Relaxed crystal structures

Tl2ZnSiSe4 (I-42m), relaxed in HSE06:
{"group": "I-42m", "cell": {"a": 8.143, "c": 6.426}, "sites": [["Tl", "4c", 0, 0.5, 0], ["Zn", "2b", 0, 0, 0.5], ["Si", "2a", 0, 0, 0], ["Se", "8i", 0.1547, 0.1547, 0.2247]]}

Tl2ZnSiTe4 (I-42m), relaxed in HSE06:
{"group": "I-42m", "cell": {"a": 8.569, "c": 6.84}, "sites": [["Tl", "4c", 0, 0.5, 0], ["Zn", "2b", 0, 0, 0.5], ["Si", "2a", 0, 0, 0], ["Te", "8i", 0.1629, 0.1629, 0.2315]]}

Rb2ZnSiTe4 (I-42m), relaxed in HSE06:
{"group": "I-42m", "cell": {"a": 8.9, "c": 7.039}, "sites": [["Rb", "4c", 0, 0.5, 0], ["Zn", "2b", 0, 0, 0.5], ["Si", "2a", 0, 0, 0], ["Te", "8i", 0.1542, 0.1542, 0.231]]}

RbTlZnSiTe4 (I222), relaxed in HSE06:
{"group": "I222", "cell": {"a": 8.784, "b": 8.593, "c": 6.983}, "sites": [["Rb", "2b", 0.5, 0, 0], ["Tl", "2d", 0, 0.5, 0], ["Zn", "2c", 0, 0, 0.5], ["Si", "2a", 0, 0, 0], ["Te", "8k", 0.1568, 0.1608, 0.2309]]}

KTlZnSiTe4 (I222), relaxed in HSE06:
{"group": "I222", "cell": {"a": 8.625, "b": 8.51, "c": 6.927}, "sites": [["K", "2b", 0.5, 0, 0], ["Tl", "2d", 0, 0.5, 0], ["Zn", "2c", 0, 0, 0.5], ["Si", "2a", 0, 0, 0], ["Te", "8k", 0.1614, 0.1621, 0.2313]]}

K3TlZn2Si2Te8 (P222), relaxed in HSE06:
{"group": "P222", "cell": {"a": 8.633, "b": 8.585, "c": 6.946}, "sites": [["Tl", "1c", 0, 0.5, 0], ["K", "1g", 0, 0.5, 0.5], ["K", "1b", 0.5, 0, 0], ["K", "1f", 0.5, 0, 0.5], ["Si", "1a", 0, 0, 0], ["Zn", "1d", 0, 0, 0.5], ["Si", "1h", 0.5, 0.5, 0.5], ["Zn", "1e", 0.5, 0.5, 0], ["Te", "4u", 0.1596, 0.1619, 0.2307], ["Te", "4u", 0.6614, 0.6598, 0.732]]}

KTlBaZn2Si2Te8 (P222), relaxed in HSE06:
{"group": "P222", "cell": {"a": 8.64, "b": 8.491, "c": 6.828}, "sites": [["Tl", "1c", 0, 0.5, 0], ["K", "1g", 0, 0.5, 0.5], ["Ba", "1b", 0.5, 0, 0], ["Si", "1a", 0, 0, 0], ["Zn", "1d", 0, 0, 0.5], ["Si", "1h", 0.5, 0.5, 0.5], ["Zn", "1e", 0.5, 0.5, 0], ["Te", "4u", 0.1629, 0.1623, 0.2314], ["Te", "4u", 0.6624, 0.6633, 0.7326]]}

CsTlZnSiTe4 (C2/c), relaxed in HSE06:
{"group": "C2/c", "cell": {"a": 11.995, "b": 11.732, "c": 18.167, "beta": 103.47}, "sites": [["Tl", "8f", 0.517, 0.1365, 0.1012], ["Cs", "8f", 0.2041, 0.0369, 0.604], ["Zn", "8f", 0.3977, 0.1658, 0.8206], ["Si", "8f", 0.1436, 0.0846, 0.3347], ["Te", "4e", 0, 0.9521, 0.25], ["Te", "4e", 0, 0.4797, 0.25], ["Te", "8f", 0.2172, 0.446, 0.0856], ["Te", "8f", 0.2581, 0.1978, 0.2626], ["Te", "8f", 0.4511, 0.2981, 0.5814]]}

RbTlZnSiTe4 (C2/c), relaxed in HSE06:
{"group": "C2/c", "cell": {"a": 11.941, "b": 11.732, "c": 17.476, "beta": 102.93}, "sites": [["Tl", "8f", 0.5159, 0.1349, 0.097], ["Rb", "8f", 0.2074, 0.0397, 0.6102], ["Zn", "8f", 0.3985, 0.1715, 0.8254], ["Si", "8f", 0.1424, 0.0793, 0.3382], ["Te", "4e", 0, 0.9463, 0.25], ["Te", "4e", 0, 0.4724, 0.25], ["Te", "8f", 0.2186, 0.4418, 0.0786], ["Te", "8f", 0.2571, 0.1946, 0.2636], ["Te", "8f", 0.4567, 0.3086, 0.5739]]}

CsRbZnSiTe4 (C2/c), no spin, relaxed in HSE06:
{"group": "C2/c", "cell": {"a": 6.607, "b": 27, "c": 8.279, "beta": 114.91}, "sites": [["Cs", "4e", 0, 0.8079, 0.25], ["Rb", "4e", 0, 0.441, 0.25], ["Zn", "4e", 0, 0.624, 0.25], ["Si", "4e", 0, 0.1231, 0.25], ["Te", "8f", 0.1335, 0.0711, 0.0629], ["Te", "8f", 0.3294, 0.1755, 0.44]]}

CsTlZnSiTe4 (Fdd2), relaxed in HSE06:
{"group": "Fdd2", "cell": {"a": 6.661, "b": 14.413, "c": 26.551}, "sites": [["Cs", "8a", 0, 0, 0.32], ["Tl", "8a", 0, 0, 0.706], ["Zn", "8a", 0, 0, -0.0059], ["Si", "8a", 0, 0, 0.4954], ["Te", "16b", 0.2681, 0.094, 0.0504], ["Te", "16b", 0.2722, 0.9001, 0.9432]]}
